Relaxed structures from a DFT study of these cases:
- Hf on Ga's site with added H near the interface of amorphous Al2O3 on amorphous InGaZnO4
- Hf on Ga's site near the interface of amorphous Al2O3 on amorphous InGaZnO4

They can include metastable forms and reference structures, such as a clean host or a free molecule. Learned potentials proposed many of the starting structures, and made any amorphous part.

A periodic cell (Al52Ga19HfIn20O158Zn20, charge +1), relaxed in r2SCAN:
270
Lattice="11 0 0 0 11 0 0 0 25.6374" pbc="T T T"
O 7.574 9.492 0.237
O 0.26 9.902 0.235
Ga 8.262 3.737 0.287
In 2.558 3.924 0.524
Zn 6.873 0.26 0.567
Zn 3.595 0.503 0.649
O 5.664 7.195 0.639
O 8.953 5.312 1.036
Ga 5.678 5.308 1.076
In 10.94 6.103 1.131
In 3.543 7.503 1.119
O 1.36 7.7 1.134
In 9.404 9.071 1.09
O 5.877 3.235 1.173
O 3.824 5.377 1.349
O 3.361 9.752 1.544
O 3.09 2.159 1.62
O 9.033 2.626 1.565
Zn 10.936 2.842 1.632
O 0.426 0.933 1.729
Zn 1.491 9.644 1.818
O 5.643 0.308 2.112
O 0.907 4.409 2.171
Ga 5.807 2.065 2.539
O 9.694 7.472 2.511
O 8.884 10.454 2.642
O 6.387 5.586 2.858
Zn 8.427 5.787 2.885
Ga 10.465 0.247 3.126
O 4.329 7.746 3.152
Ga 2.893 1.902 3.41
In 4.452 9.919 3.367
Zn 8.823 2.811 3.473
O 0.51 9.671 3.525
O 1.165 6.638 3.706
O 7.137 1.939 3.83
O 4.619 2.617 3.879
Zn 5.008 4.654 3.936
Ga 10.84 7.898 3.902
Ga 1.359 4.781 3.955
O 2.98 0.229 4.146
O 9.29 4.527 4.166
O 1.699 2.895 4.347
In 6.076 7.383 4.328
O 10.047 1.476 4.388
Zn 2.956 7.068 4.388
O 6.218 9.473 4.371
In 7.711 10.934 4.447
O 3.23 5.111 4.57
O 7.962 6.923 5.012
Zn 1.712 10.002 5.083
O 3.042 8.679 5.385
Ga 5.788 2.329 5.469
O 6.187 4.16 5.474
Zn 0.118 2.613 5.597
O 10.738 7.993 5.699
O 0.812 4.706 5.862
In 8.285 4.988 5.88
O 9.012 10.134 5.877
O 6.778 0.94 6.133
O 5.161 6.781 6.172
In 2.798 3.817 6.253
O 4.192 2.155 6.546
Zn 0.293 6.384 6.577
In 8.801 8.178 6.611
O 1.113 10.475 6.894
Zn 2.824 0.712 7.1
O 1.525 2.32 7.113
O 9.789 2.339 7.123
In 4 8.137 7.154
In 10.076 0.196 7.307
Zn 5.696 5.226 7.252
O 9.433 6.233 7.359
O 4.317 10.212 7.49
O 7.499 4.329 7.689
O 1.867 7.308 7.694
O 7.101 8.775 7.75
In 6.447 10.806 7.82
O 4.003 4.411 7.92
Ga 1.12 8.991 8.094
In 8.092 2.493 8.493
Ga 4.388 2.626 8.486
O 10.322 8.893 8.534
O 8.414 0.294 8.629
O 6.074 1.899 8.685
In 0.227 2.989 8.651
Zn 8.485 5.522 8.962
O 3.356 1.119 9.076
Zn 1.811 6.006 9.147
O 6.138 6.015 9.159
O 10.919 0.976 9.361
O 4.434 8.274 9.409
Ga 3.983 10.21 9.387
O 2.125 9.715 9.465
O 9.487 3.862 9.557
In 6.57 8.111 9.607
O 1.589 4.104 9.736
Zn 1.672 0.511 9.998
O 5.776 10.471 9.982
Ga 10.049 7.99 10.148
Ga 4.874 5.166 10.164
O 8.384 7.109 10.248
O 4.455 3.373 10.348
O 3.271 6.109 10.379
O 0.42 6.822 10.435
In 9.339 0.292 10.606
Zn 6.04 1.449 10.614
O 7.964 1.883 10.722
Ga 2.696 3.277 11.053
Hf 4.09 7.653 11.423
O 9.761 9.405 11.369
O 1.981 1.652 11.494
In 9.261 3.245 11.609
O 3.435 9.62 11.84
O 5.409 5.993 11.856
In 1.228 5.735 12.021
Zn 7.526 6.445 12.02
O 5.911 8.49 12.065
O 5.173 1.333 12.302
O 0.03 3.885 12.325
Zn 5.12 10.427 12.419
O 10.08 1.15 12.512
O 2.747 4.346 12.534
O 8.104 4.712 12.455
O 2.715 7.287 12.821
Ga 0.906 1.353 12.928
Ga 9.721 9.019 13.199
Ga 2.171 9.143 13.165
Zn 4.37 4.961 13.274
O 8.274 7.828 13.309
O 0.428 8.359 13.522
Ga 5.9 2.137 13.726
O 7.741 2.27 13.817
Ga 6.653 8.506 13.844
O 1.536 10.826 13.766
O 0.351 5.752 13.897
O 5.847 3.971 14.024
Al 7.742 4.138 14.079
O 6.272 10.274 14.107
Al 0.01 4.059 14.157
O 0.812 2.467 14.342
O 9.483 10.081 14.672
In 9.266 1.185 14.795
Al 0.535 7.159 14.846
O 9.385 3.803 14.888
O 3.067 9.167 14.901
O 7.463 5.671 15.038
O 4.067 5.803 15.203
O 5.638 7.663 15.238
O 5.301 1.53 15.4
Al 3.649 7.584 15.5
Al 1.954 10.481 15.503
Al 6.174 0.012 15.709
Al 5.789 5.711 15.729
O 3.038 3.451 15.775
O 1.981 6.858 15.751
O 10.151 7.373 15.866
Al 2.408 5.093 16.042
Al 1.371 2.535 16.069
O 0.656 4.285 16.056
Al 8.551 6.605 16.148
O 2.244 1.019 16.242
Al 9.762 9.133 16.244
O 7.808 0.385 16.261
O 8.067 8.386 16.297
O 0.523 9.71 16.282
Al 4.549 2.825 16.412
O 10.49 1.911 16.516
Al 9.746 3.602 16.706
O 5.678 4.191 16.754
O 5.462 9.808 16.778
Al 6.443 8.281 16.937
O 8.889 5.185 17.204
O 8.005 2.874 17.277
O 6.659 6.449 17.324
O 3.933 7.726 17.337
Al 7.215 4.403 17.623
O 2.748 10.212 17.659
Al 7.849 1.216 17.812
O 2.499 5.259 17.818
O 4.261 2.003 17.923
Al 4.194 9.376 17.915
O 1.524 2.613 18.02
Al 1.012 9.655 17.991
Al 2.621 1.093 18.112
Al 2.674 6.914 18.356
O 10.101 9.182 18.353
O 10.304 3.56 18.497
O 1.328 8.023 18.516
O 6.429 0.563 18.64
Al 10.858 1.826 18.618
Al 1.13 4.341 18.619
O 6.665 8.543 18.709
O 0.847 0.237 18.783
O 9.284 0.875 18.771
O 0.099 5.803 18.83
Al 9.43 5.111 19.18
Al 7.162 6.836 19.153
Al 10.669 7.491 19.205
O 7.424 4.832 19.325
O 8.915 6.919 19.265
Al 5.083 1.569 19.47
Al 9.45 10.335 19.605
O 4.517 9.389 19.672
Al 6.345 10.013 19.818
O 3.308 0.927 19.86
O 3.401 6.788 19.953
O 1.839 4.276 20.32
O 5.901 6.441 20.348
O 0.432 1.939 20.411
O 5.975 2.857 20.421
O 7.978 10.181 20.482
Al 0.953 0.222 20.686
Al 6.118 4.672 20.794
Al 4.806 7.802 20.781
O 2.05 9.786 20.82
O 5.542 0.412 20.877
O 9.738 4.777 20.902
O 0.09 7.527 20.936
Al 3.718 10.529 20.941
O 10.436 10.357 21.024
Al 2.904 5.505 21.058
Al 1.26 3.026 21.46
O 6.172 8.83 21.461
O 4.335 4.605 21.616
Al 6.582 1.719 21.806
Al 0.011 5.84 21.782
Al 1.64 8.206 21.76
O 3.572 8.26 22.031
O 1.769 6.306 22.143
Al 7.584 9.645 22.127
O 8.259 2.373 22.217
O 7.177 4.894 22.283
Al 8.87 4.234 22.374
O 0.975 0.493 22.497
O 2.654 2.494 22.495
O 0.366 3.985 22.609
O 3.83 10.962 22.728
Al 10.59 10.254 22.842
Al 4.105 3.415 22.916
O 6.97 0.133 22.978
O 9.045 9.094 22.968
O 5.596 2.481 23.089
O 9.747 5.982 23.056
Al 2.436 0.882 23.299
O 0.746 8.876 23.259
O 5.008 6.454 23.561
Al 6.562 5.781 23.702
Al 4.116 7.914 23.656
Al 5.323 10.835 23.685
Al 8.701 1.743 23.839
Al 9.249 7.487 23.767
O 9.983 0.533 24.153
O 9.295 3.558 24.185
O 7.553 7.191 24.198
O 5.34 9.143 24.246
Al 0.088 3.913 24.32
O 4.032 3.506 24.684
O 2.798 8.028 24.776
O 2.14 0.519 24.953
Al 5.697 2.686 24.989
Al 1.021 8.39 25.007
O 5.164 0.855 25.124
O 7.478 1.965 25.128
O 6.657 4.615 25.072
O 0.996 5.122 25.198
O 10.248 7.665 25.221
Al 6.537 8.246 25.212
O 0.556 2.552 25.331
Al 0.438 0.725 25.497

A periodic cell (Al52Ga19HfIn20O158Zn20, charge +1), relaxed in r2SCAN:
270
Lattice="11 0 0 0 11 0 0 0 25.6374" pbc="T T T"
O 7.579 9.473 0.236
Ga 8.302 3.741 0.314
O 0.286 9.913 0.255
In 2.58 3.937 0.494
Zn 6.941 0.247 0.657
Zn 3.56 0.519 0.668
O 5.716 7.181 0.682
Ga 5.702 5.293 1.085
O 8.977 5.311 1.111
In 3.582 7.494 1.084
O 1.392 7.707 1.142
In 9.417 9.076 1.061
O 5.863 3.216 1.188
In 10.951 6.133 1.158
O 3.847 5.368 1.334
O 3.104 2.186 1.635
O 9.08 2.643 1.613
Zn 10.981 2.886 1.633
O 3.364 9.794 1.595
O 0.43 0.97 1.755
Zn 1.486 9.63 1.839
O 0.933 4.457 2.185
O 5.851 0.268 2.352
O 8.826 10.579 2.488
Ga 5.814 2.096 2.579
O 9.652 7.524 2.554
O 6.404 5.532 2.887
Zn 8.461 5.791 2.967
Ga 10.397 0.29 3.098
O 4.302 7.672 3.103
Ga 2.85 1.984 3.42
Zn 8.85 2.85 3.506
O 0.425 9.712 3.503
In 4.306 9.851 3.482
O 1.078 6.702 3.733
O 7.16 2.07 3.858
O 4.599 2.653 3.902
Zn 4.997 4.657 3.967
Ga 1.357 4.856 3.96
Ga 10.76 7.968 3.972
In 7.402 10.886 4.128
O 2.936 0.327 4.154
O 9.364 4.515 4.27
Zn 2.894 7.103 4.302
In 6.038 7.291 4.308
O 1.669 2.981 4.377
O 6.062 9.347 4.441
O 10.118 1.449 4.504
O 3.223 5.162 4.58
O 7.924 6.848 5.044
Zn 1.638 10.151 5.022
O 2.993 8.808 5.172
Ga 5.712 2.368 5.5
O 8.783 10.044 5.505
Zn 0.093 2.936 5.632
O 6.155 4.184 5.57
O 10.687 8.107 5.783
O 6.533 0.813 5.929
O 0.85 4.862 5.883
In 8.315 4.943 5.986
O 5.041 6.808 6.158
In 2.773 3.937 6.315
In 9.777 0.53 6.513
O 4.118 2.245 6.61
In 8.692 8.208 6.598
Zn 0.299 6.488 6.7
O 0.853 10.718 6.72
O 9.695 2.623 7.027
In 3.854 8.228 7.008
Zn 2.671 0.833 7.133
O 1.473 2.471 7.166
Zn 5.704 5.347 7.299
O 9.443 6.257 7.393
O 4.127 10.254 7.423
O 1.769 7.636 7.606
In 6.354 10.777 7.672
O 7.443 4.438 7.83
O 7.015 8.752 7.753
Ga 0.78 9.253 7.858
O 3.978 4.454 8.004
O 8.426 0.391 8.159
In 8.071 2.541 8.529
Ga 4.375 2.571 8.539
O 6.07 1.852 8.632
O 10.081 8.971 8.56
In 0.237 2.982 8.791
Zn 8.627 5.467 9.041
O 3.288 1.063 9.127
O 5.771 6.119 9.217
Ga 3.877 10.176 9.337
O 4.17 8.29 9.444
O 1.887 9.668 9.359
O 10.954 1.023 9.458
Zn 2.034 7.561 9.577
In 6.398 8.116 9.629
O 9.462 3.768 9.666
Ga 4.327 5.159 9.779
O 5.753 10.389 9.763
O 1.679 3.825 10.003
In 9.326 10.949 10.033
Ga 9.92 7.891 10.108
Zn 1.609 0.423 10.159
O 8.264 7.029 10.202
O 4.463 3.372 10.315
O 0.367 6.841 10.374
Zn 6.109 1.225 10.556
O 8.04 1.526 10.582
O 3.028 6.216 10.605
Ga 2.873 2.966 11.234
O 9.723 9.351 11.268
In 1.109 5.219 11.577
O 2.14 1.368 11.701
Hf 4.199 7.552 11.699
In 9.156 2.827 11.771
O 3.361 9.574 11.84
O 5.961 8.648 11.925
Zn 7.513 6.278 12.019
O 5.495 6.106 12.136
O 5.198 1.297 12.226
O 10.96 3.582 12.3
O 8.161 4.555 12.4
O 2.829 4.229 12.542
Zn 5.008 10.417 12.504
O 10.083 1.008 12.72
Ga 0.889 1.294 13.036
Ga 9.785 8.973 13.09
O 8.306 7.775 13.2
Zn 4.402 4.906 13.336
Ga 2.247 9.229 13.317
O 3.257 7.447 13.391
O 0.546 8.314 13.36
O 0.506 5.63 13.58
Ga 5.939 2.071 13.688
O 7.796 2.195 13.732
Ga 6.699 8.473 13.751
O 5.896 3.874 13.993
O 1.482 10.803 13.954
Al 0.061 4.006 14.101
Al 7.763 4.089 14.056
O 6.26 10.232 14.084
O 0.971 2.506 14.355
Al 0.626 7.005 14.584
O 9.482 9.953 14.592
In 9.314 1.081 14.79
O 9.423 3.799 14.851
O 7.478 5.62 15.015
O 3.12 9.269 15.059
O 5.737 7.652 15.2
O 4.13 5.742 15.267
Al 3.646 7.544 15.286
O 5.324 1.487 15.371
O 1.979 6.803 15.646
O 10.209 7.266 15.58
Al 1.963 10.468 15.682
Al 6.188 10.968 15.692
O 3.078 3.438 15.821
Al 5.827 5.726 15.786
O 0.669 4.303 16.026
Al 2.458 5.088 16.043
Al 8.65 6.519 16.04
Al 1.419 2.551 16.088
Al 9.838 8.998 16.06
O 7.834 0.342 16.227
O 2.271 1.037 16.319
Al 4.594 2.795 16.411
O 8.195 8.272 16.36
O 0.472 9.689 16.375
O 10.531 1.894 16.484
Al 9.797 3.587 16.675
O 5.741 4.142 16.744
O 5.527 9.775 16.794
Al 6.519 8.246 16.926
O 8.061 2.838 17.244
O 8.926 5.172 17.183
O 6.645 6.417 17.347
O 3.942 7.687 17.264
Al 7.268 4.362 17.611
O 2.729 10.179 17.671
Al 7.901 1.181 17.785
O 2.503 5.253 17.818
Al 4.19 9.325 17.848
O 4.304 1.975 17.932
Al 2.641 1.089 18.15
O 1.541 2.62 18.055
Al 0.983 9.607 18.089
Al 2.737 6.901 18.335
O 10.318 3.542 18.492
O 6.484 0.554 18.643
Al 10.888 1.816 18.64
Al 1.159 4.34 18.641
O 1.376 7.971 18.563
O 10.189 9.121 18.565
O 6.737 8.522 18.709
O 0.882 0.235 18.828
O 9.324 0.841 18.767
O 0.117 5.774 18.896
Al 7.201 6.809 19.143
Al 9.455 5.072 19.214
O 7.463 4.77 19.323
O 8.94 6.859 19.329
Al 10.693 7.464 19.282
Al 5.125 1.541 19.472
O 4.546 9.364 19.632
Al 9.475 10.325 19.662
Al 6.379 9.989 19.791
O 3.343 0.913 19.883
O 3.465 6.755 19.941
O 1.888 4.265 20.34
O 0.451 1.941 20.446
O 5.953 6.412 20.354
O 5.998 2.823 20.459
O 7.989 10.191 20.514
Al 0.973 0.223 20.722
Al 4.844 7.783 20.745
Al 6.16 4.646 20.79
O 5.568 0.373 20.879
O 9.771 4.727 20.943
O 2.07 9.781 20.855
Al 3.76 10.5 20.945
O 0.106 7.5 21.01
Al 2.956 5.495 21.063
O 10.444 10.391 21.089
Al 1.308 3.02 21.475
O 6.194 8.8 21.465
O 4.384 4.594 21.642
Al 6.603 1.674 21.822
Al 0.057 5.801 21.814
Al 1.666 8.191 21.778
O 3.613 8.242 22.017
Al 7.593 9.626 22.14
O 1.825 6.294 22.158
O 8.273 2.349 22.254
O 7.195 4.866 22.306
Al 8.88 4.204 22.392
O 1 0.491 22.539
O 2.7 2.472 22.502
O 0.438 3.987 22.638
O 3.871 10.943 22.761
Al 4.151 3.386 22.92
Al 10.612 10.253 22.876
O 6.99 0.111 23.013
O 9.062 9.085 22.996
O 5.618 2.413 23.132
O 9.791 5.947 23.098
Al 2.474 0.868 23.309
O 0.772 8.873 23.285
O 5.031 6.439 23.636
Al 4.147 7.908 23.643
Al 6.586 5.759 23.72
Al 5.353 10.827 23.741
Al 9.28 7.47 23.767
Al 8.711 1.724 23.872
O 10.005 0.533 24.2
O 9.321 3.544 24.215
O 7.586 7.165 24.208
Al 0.107 3.936 24.332
O 5.362 9.124 24.263
O 4.067 3.48 24.692
O 2.832 8.044 24.779
O 2.154 0.533 24.969
Al 5.72 2.649 25.023
Al 1.05 8.396 25.018
O 6.699 4.603 25.108
O 5.204 0.811 25.23
O 7.509 1.953 25.182
O 1.005 5.147 25.22
O 10.271 7.665 25.237
Al 6.559 8.217 25.214
O 0.594 2.578 25.351
Al 0.451 0.743 25.509

A periodic cell (Al52Ga19HfIn20O158Zn20, charge +1), relaxed in r2SCAN:
270
Lattice="11 0 0 0 11 0 0 0 25.6374" pbc="T T T"
O 7.577 9.499 0.241
O 0.266 9.916 0.241
Ga 8.264 3.746 0.292
In 2.562 3.934 0.517
Zn 6.879 0.271 0.553
Zn 3.592 0.517 0.636
O 5.678 7.206 0.66
O 8.958 5.318 1.049
Ga 5.682 5.316 1.085
In 10.942 6.12 1.132
In 3.549 7.509 1.108
O 1.366 7.712 1.133
In 9.407 9.084 1.095
O 5.881 3.243 1.177
O 3.827 5.386 1.347
O 3.37 9.762 1.528
O 3.096 2.17 1.615
O 9.029 2.635 1.577
Zn 10.933 2.853 1.63
O 0.43 0.948 1.737
Zn 1.499 9.653 1.818
O 5.674 0.316 2.118
O 0.907 4.418 2.172
Ga 5.824 2.075 2.544
O 9.694 7.484 2.524
O 8.895 10.47 2.65
O 6.388 5.584 2.879
Zn 8.435 5.789 2.897
Ga 10.475 0.262 3.139
O 4.323 7.752 3.154
In 4.471 9.923 3.339
Ga 2.899 1.909 3.401
Zn 8.831 2.81 3.487
O 0.52 9.682 3.529
O 1.168 6.655 3.709
O 7.141 1.947 3.849
O 4.626 2.621 3.881
Ga 1.373 4.796 3.941
Ga 10.844 7.915 3.912
Zn 5.016 4.651 3.959
O 3.001 0.23 4.12
O 9.268 4.527 4.192
In 6.069 7.376 4.338
O 10.066 1.484 4.416
O 1.714 2.898 4.357
Zn 2.954 7.088 4.396
O 6.218 9.458 4.361
In 7.696 10.923 4.436
O 3.233 5.125 4.568
O 7.952 6.927 5.048
Zn 1.744 10.026 5.069
O 3.046 8.688 5.41
Ga 5.773 2.31 5.476
O 6.163 4.145 5.529
Zn 0.1 2.677 5.611
O 10.745 7.999 5.713
O 0.801 4.71 5.833
In 8.261 4.99 5.906
O 9.009 10.126 5.856
O 6.732 0.894 6.122
In 2.782 3.817 6.231
O 5.162 6.776 6.192
O 4.158 2.151 6.54
Zn 0.293 6.378 6.571
In 8.807 8.182 6.636
O 1.104 10.496 6.873
Zn 2.791 0.72 7.144
O 9.776 2.378 7.138
In 10.065 0.24 7.243
O 1.502 2.361 7.158
In 4.017 8.147 7.171
Zn 5.663 5.216 7.295
O 9.455 6.217 7.367
O 4.299 10.217 7.54
O 7.507 4.346 7.738
O 1.89 7.303 7.678
O 7.094 8.773 7.784
In 6.415 10.801 7.845
O 3.917 4.42 7.935
Ga 1.105 8.987 8.042
In 8.079 2.486 8.503
Ga 4.358 2.634 8.457
O 10.312 8.86 8.499
O 8.405 0.285 8.58
O 6.05 1.912 8.641
In 0.226 2.984 8.715
Zn 8.583 5.467 8.984
O 3.323 1.151 9.103
Zn 1.942 6.037 9.136
O 6.047 5.981 9.171
O 10.897 0.955 9.341
O 2.091 9.699 9.435
Ga 3.949 10.167 9.441
O 4.434 8.26 9.455
O 9.485 3.797 9.645
In 6.553 8.025 9.603
O 1.591 4.097 9.88
Zn 1.634 0.476 9.993
O 5.712 10.525 10.042
Ga 10.058 7.932 10.099
O 8.391 7.049 10.224
O 4.5 3.36 10.35
Ga 4.859 5.171 10.271
O 0.398 6.721 10.347
In 9.315 0.214 10.547
O 3.234 6.132 10.545
Zn 5.957 1.503 10.586
O 7.902 1.784 10.693
Ga 2.804 3.139 11.106
O 9.793 9.344 11.314
O 1.982 1.572 11.512
Hf 4.147 7.639 11.566
In 9.121 3.081 11.708
In 1.032 5.337 11.759
O 3.445 9.615 11.808
O 5.45 5.962 11.915
Zn 7.585 6.436 12.031
O 6.014 8.472 11.996
O 5.136 1.332 12.301
Zn 5.233 10.414 12.283
O 10.95 3.631 12.368
O 10.042 1.022 12.475
O 2.738 4.277 12.541
O 8.146 4.708 12.476
Ga 0.843 1.361 12.914
Ga 9.824 9.004 13.15
Ga 2.287 9.255 13.249
O 3.27 7.449 13.323
O 8.347 7.822 13.291
Zn 4.333 4.941 13.355
O 0.573 8.339 13.404
Ga 5.931 2.102 13.707
O 0.343 5.694 13.692
O 7.798 2.257 13.758
Ga 6.72 8.5 13.828
O 1.504 10.866 13.803
O 5.863 3.919 13.977
Al 7.718 4.147 14.092
O 6.316 10.271 14.057
Al 10.988 4.033 14.19
O 0.716 2.397 14.388
O 9.521 10.04 14.631
Al 0.58 7.08 14.676
In 9.306 1.15 14.804
O 9.355 3.836 14.92
O 7.439 5.68 15.035
O 3.086 9.303 15.007
O 4.103 5.763 15.238
Al 3.628 7.582 15.242
O 5.683 7.675 15.202
O 5.332 1.521 15.39
O 1.981 6.827 15.641
Al 1.925 10.533 15.553
O 10.194 7.351 15.702
Al 6.192 10.995 15.673
O 3.043 3.443 15.756
Al 5.789 5.77 15.798
O 0.679 4.316 15.977
Al 2.444 5.103 16.025
Al 1.365 2.564 16.085
Al 8.615 6.582 16.065
O 7.828 0.383 16.236
Al 9.804 9.092 16.188
O 2.235 1.059 16.28
O 8.12 8.336 16.313
O 0.498 9.751 16.315
Al 4.562 2.822 16.395
O 10.469 1.932 16.55
Al 9.688 3.595 16.732
O 5.691 4.186 16.741
O 5.502 9.809 16.764
Al 6.468 8.278 16.931
O 8.875 5.211 17.198
O 3.921 7.73 17.245
O 7.99 2.884 17.285
O 6.606 6.452 17.357
Al 7.203 4.422 17.635
O 2.74 10.243 17.686
Al 7.852 1.215 17.799
O 2.483 5.277 17.797
Al 4.179 9.366 17.841
O 4.262 2.021 17.918
O 1.512 2.652 18.026
Al 1.011 9.666 18.021
Al 2.618 1.119 18.128
Al 2.707 6.938 18.306
O 10.123 9.171 18.394
O 10.286 3.582 18.499
O 1.341 8.021 18.504
O 6.431 0.579 18.625
Al 10.848 1.845 18.624
Al 1.131 4.371 18.631
O 6.697 8.559 18.7
O 0.84 0.262 18.795
O 9.279 0.88 18.771
O 0.089 5.816 18.834
Al 9.426 5.128 19.2
Al 7.17 6.855 19.158
Al 10.677 7.504 19.218
O 7.432 4.839 19.335
O 8.918 6.925 19.297
Al 5.087 1.586 19.461
O 4.519 9.4 19.626
Al 9.451 10.339 19.609
Al 6.344 10.027 19.792
O 3.305 0.961 19.869
O 3.417 6.797 19.919
O 1.847 4.298 20.321
O 0.426 1.964 20.419
O 5.976 2.871 20.421
O 5.911 6.457 20.354
O 7.973 10.198 20.477
Al 0.948 0.243 20.691
Al 4.804 7.823 20.746
Al 6.122 4.688 20.796
O 2.05 9.804 20.816
O 5.541 0.423 20.861
O 9.749 4.783 20.917
O 0.097 7.538 20.947
Al 3.724 10.543 20.916
Al 2.917 5.531 21.043
O 10.432 10.378 21.032
O 6.161 8.849 21.449
Al 1.271 3.046 21.46
O 4.341 4.626 21.615
Al 6.581 1.728 21.801
Al 0.023 5.85 21.793
Al 1.644 8.222 21.757
O 3.577 8.261 22.014
O 1.784 6.323 22.139
Al 7.577 9.656 22.115
O 8.258 2.385 22.22
O 7.179 4.907 22.289
Al 8.869 4.247 22.378
O 0.974 0.508 22.501
O 2.662 2.505 22.492
O 0.389 4.007 22.618
O 3.833 10.966 22.717
Al 10.588 10.268 22.843
Al 4.11 3.431 22.912
O 6.965 0.143 22.972
O 9.039 9.107 22.966
O 5.599 2.494 23.088
O 9.756 5.994 23.066
Al 2.442 0.89 23.29
O 0.746 8.89 23.261
O 5.006 6.458 23.592
Al 4.117 7.921 23.643
Al 6.564 5.791 23.709
Al 5.322 10.838 23.678
Al 8.704 1.756 23.838
Al 9.25 7.503 23.767
O 9.984 0.545 24.16
O 9.3 3.569 24.188
O 7.556 7.199 24.202
O 5.342 9.149 24.244
Al 0.092 3.928 24.323
O 4.038 3.516 24.683
O 2.801 8.04 24.769
O 2.141 0.535 24.947
Al 5.699 2.695 24.986
Al 1.024 8.405 25.006
O 5.167 0.862 25.121
O 7.482 1.976 25.129
O 6.664 4.625 25.081
O 0.998 5.136 25.204
O 10.248 7.681 25.225
Al 6.537 8.253 25.215
O 0.557 2.567 25.337
Al 0.441 0.737 25.497
